Relaxed structures from a DFT study of interstitial Li at the single Shockley stacking fault (3,1) on (0001) in SiC (P63mc); 4H polytype

They can include metastable forms, forms that only their symmetry keeps from distorting, and reference structures, such as a clean host or a free molecule. Many lattices were held, and may come from another functional. Learned potentials proposed many of the starting structures, and made any amorphous part.

A periodic cell with the fault and a point defect at one site (144 C, 1 Li and 144 Si atoms, charge +1), relaxed in r2SCAN:
289
Lattice="9.2277 -5.3276 0 0 10.6552 0 -1.538 -0.8879 30.2142" pbc="T T T"
Si 4.615 -2.664 0.008
Si 7.691 -2.664 0.008
Si 0.001 -0.001 0.008
Si 3.077 -0.001 0.008
Si 6.153 -0.001 0.008
Si 1.539 2.663 0.008
Si 4.615 2.663 0.008
Si 7.691 2.663 0.008
Si 0.002 5.327 0.009
Si 3.077 5.327 0.008
Si 6.153 5.327 0.009
Si 1.539 7.991 0.008
C 4.616 -2.664 1.899
C 7.692 -2.664 1.899
C 0.002 -0.001 1.899
C 3.078 -0.001 1.899
C 6.154 -0.001 1.899
C 1.54 2.663 1.899
C 4.616 2.663 1.899
C 7.692 2.663 1.899
C 0.002 5.327 1.899
C 3.078 5.327 1.899
C 6.154 5.327 1.899
C 1.54 7.991 1.899
Si 7.692 -4.44 2.522
Si 3.078 -1.777 2.522
Si 6.154 -1.776 2.522
Si 1.54 0.887 2.522
Si 4.616 0.887 2.522
Si 7.692 0.887 2.522
Si 0.002 3.551 2.522
Si 3.078 3.551 2.522
Si 6.154 3.551 2.522
Si 1.54 6.215 2.522
Si 4.616 6.215 2.522
Si 0.002 8.879 2.522
C 7.692 -4.44 4.409
C 3.078 -1.776 4.409
C 6.154 -1.777 4.409
C 1.54 0.887 4.409
C 4.616 0.887 4.409
C 7.691 0.887 4.409
C 0.002 3.551 4.409
C 3.078 3.551 4.409
C 6.154 3.551 4.409
C 1.54 6.215 4.409
C 4.616 6.215 4.409
C 0.002 8.879 4.409
Si 6.153 -3.552 5.037
Si 1.54 -0.889 5.037
Si 4.616 -0.889 5.037
Si 7.691 -0.889 5.037
Si 0.002 1.775 5.037
Si 3.078 1.775 5.037
Si 6.153 1.775 5.037
Si 1.54 4.439 5.037
Si 4.615 4.439 5.037
Si 7.691 4.439 5.037
Si 0.002 7.103 5.037
Si 3.078 7.103 5.037
C 6.153 -3.553 6.932
C 1.539 -0.889 6.932
C 4.615 -0.889 6.932
C 7.691 -0.889 6.932
C 0.001 1.775 6.932
C 3.077 1.775 6.932
C 6.153 1.775 6.932
C 1.539 4.439 6.932
C 4.615 4.439 6.932
C 7.691 4.439 6.932
C 0.001 7.103 6.932
C 3.077 7.103 6.932
Si 7.691 -4.441 7.551
Si 3.077 -1.777 7.551
Si 6.153 -1.777 7.551
Si 1.539 0.887 7.551
Si 4.615 0.887 7.551
Si 7.691 0.887 7.551
Si 0.001 3.551 7.551
Si 3.077 3.551 7.551
Si 6.153 3.551 7.551
Si 1.539 6.215 7.551
Si 4.615 6.215 7.551
Si 0.001 8.878 7.551
C 7.69 -4.441 9.442
C 3.076 -1.777 9.442
C 6.152 -1.777 9.443
C 1.538 0.887 9.442
C 4.614 0.887 9.442
C 7.69 0.887 9.442
C 0.001 3.551 9.442
C 3.076 3.551 9.442
C 6.152 3.551 9.443
C 1.538 6.215 9.443
C 4.614 6.215 9.442
C 0 8.879 9.442
Si 4.614 -2.665 10.067
Si 7.691 -2.665 10.065
Si 0 -0.001 10.066
Si 3.076 -0.001 10.066
Si 6.152 -0.001 10.067
Si 1.538 2.663 10.066
Si 4.614 2.663 10.065
Si 7.69 2.663 10.067
Si 0 5.327 10.067
Si 3.076 5.327 10.067
Si 6.152 5.327 10.067
Si 1.538 7.991 10.065
C 4.614 -2.665 11.966
C 7.691 -2.666 11.963
C 0 -0.001 11.965
C 3.076 -0.001 11.965
C 6.152 -0.001 11.966
C 1.538 2.663 11.965
C 4.612 2.662 11.963
C 7.69 2.663 11.966
C 0 5.327 11.966
C 3.076 5.327 11.966
C 6.152 5.327 11.966
C 1.538 7.992 11.964
Si 7.69 -4.44 12.58
Si 3.076 -1.776 12.58
Si 6.154 -1.778 12.578
Si 1.538 0.887 12.579
Si 4.614 0.887 12.58
Si 7.69 0.887 12.582
Si 6.149 3.549 12.578
Si 0 3.551 12.58
Si 3.076 3.551 12.58
Si 1.538 6.218 12.578
Si 4.614 6.215 12.582
Si 0 8.879 12.58
C 7.69 -4.442 14.477
C 3.077 -1.775 14.477
C 6.159 -1.781 14.471
C 1.538 0.887 14.477
C 4.613 0.886 14.477
C 7.69 0.887 14.478
C 6.145 3.547 14.471
C 0.002 3.551 14.477
C 3.074 3.551 14.477
C 1.538 6.223 14.471
C 4.614 6.215 14.478
C -0.001 8.88 14.477
Si 6.153 -3.554 15.096
Si 1.538 -0.887 15.092
Si 4.625 -0.895 15.078
Si 7.692 -0.889 15.096
Si 0.001 1.774 15.092
Si 3.075 1.774 15.092
Si 6.151 1.773 15.096
Si 4.612 4.439 15.096
Si 7.679 4.432 15.078
Si 1.538 4.451 15.078
Si -0.001 7.104 15.096
Si 3.077 7.105 15.096
C 6.157 -3.558 16.991
C 1.537 -0.88 17.001
C 4.652 -0.911 16.972
C 7.697 -0.891 16.991
C 0.007 1.77 17.001
C 3.069 1.771 17.001
C 6.146 1.769 16.991
C 4.606 4.437 16.991
C 7.65 4.416 16.971
C 1.538 4.483 16.972
C -0.002 7.11 16.991
C 3.078 7.11 16.991
Si 4.622 -2.678 17.623
Si 7.688 -2.664 17.625
Si -0.078 -0.046 17.566
Si 3.152 -0.044 17.567
Si 6.167 -0.002 17.623
Si 7.681 2.649 17.623
Si 4.616 2.664 17.625
Si 1.538 2.75 17.567
Si -0.007 5.34 17.623
Si 3.083 5.341 17.623
Si 6.136 5.326 17.623
Si 1.538 7.988 17.625
Li 1.532 0.883 18.729
C 4.609 -2.664 19.516
C 7.675 -2.656 19.519
C -0.005 -0.004 19.512
C 3.078 -0.003 19.512
C 6.148 0.002 19.516
C 1.537 2.666 19.511
C 4.628 2.671 19.519
C 7.694 2.663 19.516
C -0.002 5.322 19.516
C 3.077 5.322 19.516
C 6.154 5.33 19.516
C 1.538 7.973 19.519
Si 6.143 -3.551 20.156
Si 1.537 -0.945 20.192
Si 4.619 -0.892 20.155
Si 7.684 -0.883 20.156
Si -0.049 1.802 20.192
Si 3.123 1.802 20.191
Si 6.159 1.776 20.155
Si 1.538 4.445 20.155
Si 4.619 4.445 20.156
Si 7.683 4.435 20.156
Si -0.003 7.095 20.156
Si 3.078 7.095 20.156
C 6.15 -3.552 22.044
C 4.613 -0.889 22.041
C 7.688 -0.889 22.044
C 6.153 1.775 22.043
C 1.538 4.437 22.041
C 4.615 4.439 22.044
C 7.69 4.439 22.042
C 0 7.101 22.044
C 3.076 7.101 22.044
C 1.537 -0.894 22.057
C -0.004 1.777 22.057
C 3.079 1.776 22.057
Si 4.612 -2.666 22.676
Si 7.681 -2.66 22.683
Si -0.005 -0.004 22.682
Si 3.08 -0.004 22.682
Si 6.152 0 22.676
Si 1.538 2.667 22.682
Si 4.621 2.667 22.683
Si 7.691 2.662 22.676
Si -0.002 5.326 22.676
Si 3.077 5.326 22.676
Si 6.151 5.328 22.676
Si 1.538 7.98 22.683
C 4.613 -2.665 24.555
C 7.688 -2.664 24.559
C -0.001 -0.001 24.558
C 3.076 -0.001 24.558
C 6.151 -0.001 24.555
C 1.538 2.663 24.558
C 4.615 2.664 24.559
C 7.69 2.663 24.555
C 0 5.326 24.555
C 3.076 5.326 24.555
C 6.152 5.327 24.555
C 1.538 7.988 24.559
Si 7.689 -4.441 25.194
Si 3.076 -1.778 25.194
Si 6.15 -1.776 25.194
Si 1.538 0.887 25.194
Si 4.615 0.887 25.194
Si 7.69 0.887 25.192
Si -0.001 3.551 25.194
Si 3.077 3.551 25.194
Si 6.154 3.552 25.194
Si 1.538 6.212 25.194
Si 4.614 6.214 25.192
Si 0 8.877 25.194
C 7.691 -4.44 27.08
C 3.077 -1.777 27.08
C 6.152 -1.776 27.08
C 1.539 0.887 27.08
C 4.615 0.887 27.08
C 7.691 0.887 27.079
C 0.001 3.551 27.08
C 3.077 3.551 27.08
C 6.153 3.551 27.08
C 1.539 6.214 27.081
C 4.615 6.215 27.079
C 0.001 8.879 27.08
Si 4.615 -2.665 27.708
Si 7.69 -2.664 27.708
Si 0.001 -0.001 27.708
Si 3.077 -0.001 27.708
Si 6.153 0 27.708
Si 1.539 2.663 27.708
Si 4.615 2.663 27.708
Si 7.691 2.663 27.708
Si 0.001 5.327 27.708
Si 3.077 5.327 27.708
Si 6.153 5.327 27.708
Si 1.539 7.99 27.708
C 4.615 -2.665 29.59
C 7.691 -2.664 29.59
C 0.001 -0.001 29.59
C 3.077 -0.001 29.59
C 6.153 0 29.59
C 1.539 2.663 29.59
C 4.615 2.663 29.59
C 7.691 2.663 29.59
C 0.001 5.327 29.59
C 3.077 5.327 29.59
C 6.153 5.327 29.59
C 1.539 7.991 29.59

A periodic cell with the fault and a point defect at one site (144 C, 1 Li and 144 Si atoms, charge +1), relaxed in r2SCAN:
289
Lattice="9.2277 -5.3276 0 0 10.6552 0 -1.538 -0.8879 30.2142" pbc="T T T"
Si 4.614 -2.665 -0.002
Si 7.69 -2.665 -0.003
Si 0 -0.001 -0.002
Si 3.076 -0.001 -0.002
Si 6.152 -0.001 -0.002
Si 1.538 2.663 -0.003
Si 4.614 2.663 -0.002
Si 7.69 2.663 -0.003
Si 0 5.327 -0.003
Si 3.076 5.327 -0.002
Si 6.152 5.327 -0.002
Si 1.538 7.991 -0.002
C 4.614 -2.665 1.892
C 7.69 -2.664 1.892
C 0 0 1.892
C 3.076 -0.001 1.892
C 6.152 -0.001 1.892
C 1.538 2.663 1.892
C 4.614 2.663 1.892
C 7.69 2.663 1.892
C 0 5.327 1.892
C 3.076 5.327 1.892
C 6.152 5.327 1.892
C 1.538 7.991 1.892
Si 7.69 -4.441 2.511
Si 3.076 -1.776 2.511
Si 6.152 -1.777 2.511
Si 1.538 0.887 2.511
Si 4.614 0.887 2.511
Si 7.69 0.887 2.511
Si 0 3.551 2.511
Si 3.076 3.551 2.511
Si 6.152 3.551 2.511
Si 1.538 6.215 2.511
Si 4.614 6.215 2.511
Si 0 8.879 2.511
C 7.689 -4.441 4.401
C 3.075 -1.777 4.402
C 6.151 -1.777 4.401
C 1.538 0.887 4.402
C 4.613 0.887 4.402
C 7.689 0.887 4.402
C -0.001 3.551 4.401
C 3.076 3.551 4.402
C 6.151 3.551 4.402
C 1.537 6.215 4.401
C 4.613 6.215 4.402
C -0.001 8.879 4.401
Si 6.151 -3.553 5.025
Si 1.537 -0.889 5.025
Si 4.613 -0.889 5.026
Si 7.689 -0.889 5.025
Si -0.001 1.775 5.025
Si 3.075 1.775 5.026
Si 6.151 1.775 5.026
Si 1.537 4.439 5.026
Si 4.613 4.439 5.026
Si 7.689 4.439 5.026
Si -0.001 7.103 5.025
Si 3.075 7.102 5.025
C 6.15 -3.554 6.923
C 1.536 -0.89 6.923
C 4.611 -0.89 6.925
C 7.687 -0.89 6.923
C -0.002 1.775 6.923
C 3.074 1.774 6.926
C 6.149 1.774 6.926
C 1.535 4.438 6.925
C 4.611 4.438 6.926
C 7.687 4.438 6.925
C -0.003 7.103 6.923
C 3.073 7.101 6.923
Si 7.688 -4.441 7.539
Si 3.073 -1.779 7.539
Si 6.149 -1.779 7.539
Si 1.534 0.886 7.538
Si 4.611 0.886 7.539
Si 7.688 0.886 7.538
Si -0.004 3.551 7.539
Si 3.073 3.55 7.539
Si 6.15 3.55 7.539
Si 1.534 6.215 7.538
Si 4.611 6.215 7.538
Si -0.002 8.878 7.539
C 7.687 -4.44 9.433
C 3.071 -1.78 9.433
C 6.148 -1.78 9.432
C 1.532 0.885 9.432
C 4.609 0.884 9.438
C 7.687 0.885 9.432
C -0.006 3.551 9.432
C 3.07 3.55 9.438
C 6.149 3.55 9.438
C 1.532 6.215 9.432
C 4.61 6.215 9.432
C -0.002 8.879 9.432
Si 3.066 -0.007 10.05
Si 6.153 -0.007 10.049
Si 1.526 2.659 10.05
Si 4.609 2.662 10.049
Si 7.692 2.66 10.05
Si 3.07 5.333 10.049
Si 6.149 5.333 10.05
Si 4.609 -2.665 10.059
Si 7.685 -2.666 10.058
Si -0.005 -0.002 10.059
Si -0.004 5.325 10.059
Si 1.533 7.989 10.058
C 4.609 -2.666 11.96
C 7.685 -2.665 11.959
C -0.004 -0.001 11.96
C 3.059 -0.015 11.951
C 6.16 -0.015 11.95
C 1.516 2.658 11.951
C 4.609 2.662 11.954
C 7.702 2.658 11.951
C -0.005 5.326 11.96
C 3.066 5.343 11.95
C 6.152 5.343 11.951
C 1.533 7.99 11.959
Si 4.609 0.817 12.531
Si 3.012 3.585 12.531
Si 6.206 3.584 12.531
Si 7.692 -4.433 12.583
Si 3.068 -1.788 12.583
Si 6.15 -1.788 12.583
Si 1.529 0.884 12.582
Si 7.689 0.884 12.582
Si -0.015 3.552 12.583
Si 1.526 6.222 12.584
Si 4.609 6.219 12.582
Si 0.005 8.88 12.583
Li 4.606 2.66 13.843
C 7.679 -4.442 14.474
C 3.068 -1.773 14.473
C 6.149 -1.773 14.474
C 1.515 0.876 14.475
C 4.608 0.88 14.476
C 7.703 0.876 14.475
C -0.002 3.546 14.474
C 3.066 3.553 14.476
C 6.151 3.552 14.476
C 1.538 6.214 14.474
C 4.609 6.235 14.475
C -0.008 8.873 14.474
Si 6.151 -3.544 15.109
Si 1.526 -0.898 15.109
Si 4.609 -0.899 15.109
Si 7.691 -0.898 15.109
Si -0.016 1.773 15.109
Si 1.525 4.443 15.11
Si 7.692 4.442 15.109
Si 0.006 7.101 15.109
Si 3.066 7.112 15.109
Si 3.011 1.739 15.155
Si 6.207 1.739 15.154
Si 4.609 4.507 15.154
C 6.148 -3.552 16.992
C 1.532 -0.891 16.992
C 4.609 -0.888 16.992
C 7.686 -0.891 16.992
C -0.006 1.774 16.992
C 3.066 1.771 17.011
C 6.154 1.771 17.01
C 1.535 4.437 16.992
C 4.609 4.445 17.01
C 7.684 4.437 16.992
C -0.003 7.102 16.992
C 3.071 7.103 16.992
Si 4.609 -2.666 17.631
Si 7.685 -2.665 17.632
Si -0.004 -0.001 17.631
Si 3.069 -0.011 17.638
Si 6.149 -0.011 17.638
Si 1.524 2.665 17.638
Si 4.61 2.662 17.635
Si 7.694 2.665 17.638
Si -0.005 5.326 17.631
Si 3.065 5.332 17.638
Si 6.154 5.332 17.638
Si 1.534 7.99 17.632
C 4.61 -2.665 19.517
C 7.686 -2.665 19.518
C -0.004 -0.002 19.517
C 3.072 -0.003 19.52
C 6.148 -0.003 19.521
C 1.533 2.663 19.52
C 4.611 2.662 19.517
C 7.688 2.663 19.521
C -0.004 5.326 19.517
C 3.071 5.327 19.52
C 6.149 5.327 19.52
C 1.534 7.99 19.518
Si 6.148 -3.552 20.154
Si 1.533 -0.89 20.154
Si 4.61 -0.891 20.156
Si 7.687 -0.89 20.154
Si -0.005 1.774 20.154
Si 3.072 1.774 20.154
Si 6.149 1.774 20.154
Si 1.533 4.439 20.156
Si 4.61 4.439 20.154
Si 7.687 4.439 20.155
Si -0.002 7.101 20.154
Si 3.072 7.103 20.154
C 6.149 -3.553 22.041
C 1.534 -0.889 22.041
C 4.611 -0.889 22.041
C 7.687 -0.89 22.041
C -0.003 1.774 22.04
C 3.073 1.775 22.04
C 6.149 1.774 22.04
C 1.535 4.438 22.042
C 4.611 4.439 22.04
C 7.687 4.438 22.041
C -0.003 7.102 22.041
C 3.073 7.103 22.041
Si 4.611 -2.665 22.669
Si 7.687 -2.665 22.669
Si -0.003 -0.001 22.67
Si 3.073 -0.001 22.669
Si 6.149 -0.002 22.669
Si 1.535 2.662 22.669
Si 4.611 2.663 22.668
Si 7.687 2.663 22.669
Si -0.003 5.326 22.67
Si 3.073 5.327 22.669
Si 6.149 5.327 22.669
Si 1.535 7.99 22.669
C 4.612 -2.665 24.551
C 7.688 -2.665 24.551
C -0.001 -0.001 24.551
C 3.074 -0.001 24.551
C 6.15 -0.001 24.551
C 1.537 2.662 24.551
C 4.612 2.663 24.55
C 7.688 2.662 24.551
C -0.002 5.327 24.551
C 3.074 5.327 24.551
C 6.15 5.326 24.551
C 1.536 7.99 24.551
Si 7.688 -4.441 25.183
Si 3.075 -1.777 25.183
Si 6.151 -1.777 25.183
Si 1.537 0.887 25.183
Si 4.613 0.887 25.183
Si 7.688 0.887 25.184
Si -0.001 3.551 25.183
Si 3.075 3.551 25.183
Si 6.15 3.551 25.183
Si 1.537 6.215 25.183
Si 4.612 6.215 25.184
Si -0.002 8.878 25.183
C 7.689 -4.441 27.074
C 3.075 -1.777 27.074
C 6.151 -1.777 27.074
C 1.537 0.887 27.074
C 4.613 0.887 27.073
C 7.689 0.887 27.074
C 0 3.551 27.074
C 3.075 3.551 27.073
C 6.151 3.551 27.074
C 1.537 6.215 27.074
C 4.613 6.215 27.074
C -0.001 8.878 27.074
Si 4.613 -2.665 27.697
Si 7.689 -2.665 27.697
Si -0.001 -0.001 27.697
Si 3.075 -0.001 27.697
Si 6.151 -0.001 27.697
Si 1.538 2.663 27.697
Si 4.613 2.663 27.697
Si 7.689 2.663 27.697
Si 0 5.327 27.697
Si 3.075 5.327 27.697
Si 6.151 5.327 27.697
Si 1.537 7.991 27.697
C 4.614 -2.665 29.583
C 7.69 -2.665 29.583
C 0 -0.001 29.584
C 3.076 -0.001 29.583
C 6.152 -0.001 29.583
C 1.538 2.663 29.583
C 4.614 2.663 29.583
C 7.69 2.663 29.583
C 0 5.327 29.584
C 3.076 5.327 29.584
C 6.152 5.327 29.584
C 1.538 7.991 29.584

A periodic cell with the fault and a point defect at one site (144 C, 1 Li and 144 Si atoms, charge +1), relaxed in r2SCAN:
289
Lattice="9.2277 -5.3276 0 0 10.6552 0 -1.538 -0.8879 30.2142" pbc="T T T"
Si 4.615 -2.663 -0.001
Si 7.691 -2.663 -0.001
Si 0.001 0.001 -0.001
Si 3.077 0.001 0
Si 6.153 0.001 -0.001
Si 1.539 2.665 0
Si 4.615 2.665 0
Si 7.691 2.665 -0.001
Si 0.001 5.329 -0.001
Si 3.077 5.329 -0.001
Si 6.153 5.329 -0.001
Si 1.539 7.992 -0.001
C 4.615 -2.663 1.896
C 7.691 -2.662 1.896
C 0.001 0.001 1.896
C 3.077 0.001 1.897
C 6.153 0.001 1.896
C 1.539 2.665 1.897
C 4.615 2.665 1.897
C 7.691 2.665 1.896
C 0.001 5.329 1.896
C 3.077 5.329 1.896
C 6.153 5.329 1.896
C 1.539 7.992 1.896
Si 7.691 -4.438 2.513
Si 3.077 -1.775 2.513
Si 6.152 -1.775 2.513
Si 1.539 0.889 2.513
Si 4.615 0.889 2.513
Si 7.691 0.89 2.513
Si 0.001 3.553 2.513
Si 3.077 3.553 2.513
Si 6.153 3.553 2.513
Si 1.539 6.216 2.513
Si 4.615 6.216 2.513
Si 0.002 8.88 2.513
C 7.691 -4.438 4.406
C 3.077 -1.776 4.407
C 6.152 -1.775 4.406
C 1.539 0.889 4.407
C 4.615 0.889 4.407
C 7.69 0.89 4.406
C 0 3.553 4.407
C 3.077 3.552 4.407
C 6.154 3.553 4.407
C 1.538 6.216 4.406
C 4.616 6.216 4.406
C 0.002 8.88 4.406
Si 6.153 -3.551 5.03
Si 1.539 -0.887 5.029
Si 4.615 -0.887 5.029
Si 7.688 -0.885 5.026
Si 0.001 1.777 5.029
Si 3.077 1.777 5.029
Si 6.153 1.777 5.029
Si 1.539 4.441 5.029
Si 4.615 4.441 5.029
Si 7.694 4.442 5.026
Si 0.001 7.104 5.03
Si 3.077 7.101 5.026
C 6.152 -3.551 6.931
C 1.54 -0.888 6.931
C 4.612 -0.888 6.931
C 7.682 -0.883 6.924
C 0.001 1.778 6.931
C 3.076 1.776 6.931
C 6.151 1.778 6.931
C 1.537 4.439 6.931
C 4.615 4.439 6.931
C 7.697 4.444 6.925
C 0 7.104 6.931
C 3.076 7.095 6.924
Si 7.691 -4.437 7.547
Si 3.076 -1.789 7.528
Si 6.15 -1.776 7.547
Si 1.539 0.889 7.543
Si 4.613 0.889 7.543
Si 7.689 0.89 7.547
Si -0.011 3.558 7.528
Si 3.076 3.551 7.543
Si 6.163 3.558 7.529
Si 1.537 6.214 7.547
Si 4.615 6.214 7.547
Si 0.002 8.88 7.547
C 7.694 -4.434 9.442
C 3.075 -1.821 9.422
C 6.143 -1.775 9.441
C 7.684 0.894 9.441
C -0.04 3.574 9.422
C 6.189 3.573 9.422
C 1.535 6.208 9.441
C 4.616 6.208 9.441
C 0.007 8.881 9.442
C 1.545 0.892 9.452
C 4.606 0.891 9.451
C 3.075 3.543 9.451
Si 3.075 -0.089 10.017
Si 1.46 2.708 10.017
Si 4.689 2.707 10.017
Si 4.62 -2.678 10.073
Si 7.673 -2.663 10.073
Si -0.003 -0.001 10.076
Si 6.153 -0.002 10.076
Si 7.705 2.665 10.073
Si -0.01 5.341 10.073
Si 3.075 5.33 10.076
Si 6.16 5.34 10.073
Si 1.53 7.977 10.073
Li 3.07 1.773 11.179
C 4.614 -2.66 11.967
C 7.692 -2.667 11.967
C -0.016 -0.009 11.971
C 3.075 -0.005 11.963
C 6.166 -0.009 11.971
C 1.533 2.666 11.963
C 4.616 2.665 11.963
C 7.686 2.66 11.967
C 0.003 5.326 11.967
C 3.075 5.344 11.971
C 6.147 5.326 11.967
C 1.536 7.995 11.967
Si 7.681 -4.441 12.601
Si 3.075 -1.783 12.602
Si 6.156 -1.783 12.601
Si 1.488 0.859 12.637
Si 4.661 0.859 12.636
Si 7.697 0.887 12.601
Si -0.006 3.555 12.602
Si 3.075 3.607 12.636
Si 6.156 3.554 12.601
Si 1.534 6.223 12.601
Si 4.617 6.223 12.601
Si -0.006 8.872 12.601
C 7.688 -4.44 14.484
C 3.075 -1.775 14.483
C 6.152 -1.777 14.484
C 1.534 0.886 14.497
C 4.617 0.886 14.497
C 7.691 0.888 14.484
C 0.001 3.551 14.483
C 3.075 3.556 14.497
C 6.15 3.551 14.483
C 1.537 6.217 14.484
C 4.614 6.217 14.484
C -0.001 8.878 14.484
Si 6.151 -3.552 15.119
Si 1.536 -0.895 15.123
Si 4.615 -0.895 15.123
Si 7.689 -0.888 15.117
Si -0.008 1.778 15.123
Si 3.076 1.776 15.12
Si 6.158 1.778 15.123
Si 1.532 4.444 15.123
Si 4.619 4.445 15.123
Si 7.69 4.44 15.116
Si 0 7.103 15.118
Si 3.075 7.103 15.117
C 6.152 -3.552 16.999
C 1.538 -0.889 17
C 4.614 -0.889 17
C 7.69 -0.888 16.997
C -0.001 1.776 17
C 3.076 1.776 16.998
C 6.153 1.776 17
C 1.537 4.44 17
C 4.615 4.44 17
C 7.689 4.44 16.997
C 0 7.104 16.999
C 3.076 7.104 16.997
Si 4.614 -2.665 17.636
Si 7.689 -2.663 17.636
Si -0.001 0 17.635
Si 3.076 -0.001 17.635
Si 6.152 0 17.635
Si 1.537 2.664 17.635
Si 4.615 2.664 17.635
Si 7.691 2.664 17.636
Si -0.001 5.328 17.636
Si 3.076 5.329 17.635
Si 6.153 5.328 17.636
Si 1.538 7.99 17.636
C 4.613 -2.664 19.522
C 7.689 -2.664 19.522
C 0 0 19.521
C 3.076 0 19.521
C 6.152 0 19.521
C 1.538 2.664 19.521
C 4.614 2.664 19.521
C 7.69 2.664 19.522
C -0.001 5.328 19.522
C 3.076 5.328 19.521
C 6.152 5.328 19.522
C 1.538 7.991 19.522
Si 6.151 -3.552 20.155
Si 1.538 -0.888 20.155
Si 4.614 -0.888 20.155
Si 7.689 -0.888 20.155
Si 0 1.776 20.155
Si 3.076 1.776 20.155
Si 6.152 1.776 20.155
Si 1.538 4.44 20.155
Si 4.614 4.44 20.155
Si 7.69 4.44 20.155
Si 0 7.104 20.155
Si 3.076 7.103 20.155
C 6.151 -3.552 22.044
C 1.537 -0.888 22.043
C 4.613 -0.888 22.043
C 7.689 -0.888 22.044
C -0.001 1.776 22.043
C 3.075 1.776 22.043
C 6.151 1.776 22.043
C 1.537 4.44 22.043
C 4.613 4.44 22.043
C 7.689 4.44 22.044
C -0.001 7.104 22.044
C 3.075 7.103 22.044
Si 4.613 -2.664 22.67
Si 7.689 -2.664 22.67
Si 0 0 22.67
Si 3.075 0 22.67
Si 6.151 0 22.67
Si 1.537 2.664 22.67
Si 4.613 2.664 22.67
Si 7.689 2.664 22.67
Si 0 5.328 22.67
Si 3.075 5.328 22.67
Si 6.151 5.328 22.67
Si 1.537 7.992 22.67
C 4.614 -2.664 24.554
C 7.689 -2.664 24.554
C 0 0 24.554
C 3.076 0 24.554
C 6.151 0 24.554
C 1.538 2.664 24.554
C 4.614 2.664 24.554
C 7.689 2.664 24.554
C 0 5.328 24.554
C 3.076 5.328 24.554
C 6.151 5.328 24.554
C 1.538 7.992 24.554
Si 7.69 -4.439 25.185
Si 3.076 -1.776 25.185
Si 6.152 -1.776 25.185
Si 1.538 0.888 25.185
Si 4.614 0.888 25.184
Si 7.69 0.888 25.185
Si 0 3.552 25.185
Si 3.076 3.552 25.184
Si 6.152 3.552 25.185
Si 1.538 6.216 25.185
Si 4.614 6.216 25.185
Si 0 8.88 25.185
C 7.69 -4.439 27.077
C 3.076 -1.775 27.078
C 6.152 -1.775 27.077
C 1.538 0.889 27.077
C 4.614 0.889 27.077
C 7.69 0.889 27.077
C 0 3.552 27.077
C 3.076 3.552 27.077
C 6.152 3.552 27.077
C 1.538 6.216 27.077
C 4.614 6.216 27.077
C 0 8.88 27.077
Si 4.614 -2.663 27.698
Si 7.69 -2.663 27.698
Si 0.001 0.001 27.698
Si 3.076 0.001 27.699
Si 6.152 0.001 27.698
Si 1.538 2.665 27.699
Si 4.614 2.665 27.698
Si 7.69 2.665 27.698
Si 0.001 5.328 27.698
Si 3.076 5.328 27.698
Si 6.152 5.328 27.698
Si 1.538 7.992 27.698
C 4.615 -2.663 29.587
C 7.691 -2.663 29.587
C 0.001 0.001 29.588
C 3.077 0.001 29.588
C 6.153 0.001 29.587
C 1.539 2.665 29.588
C 4.615 2.665 29.587
C 7.691 2.665 29.587
C 0.001 5.328 29.587
C 3.077 5.328 29.587
C 6.153 5.329 29.587
C 1.539 7.992 29.587
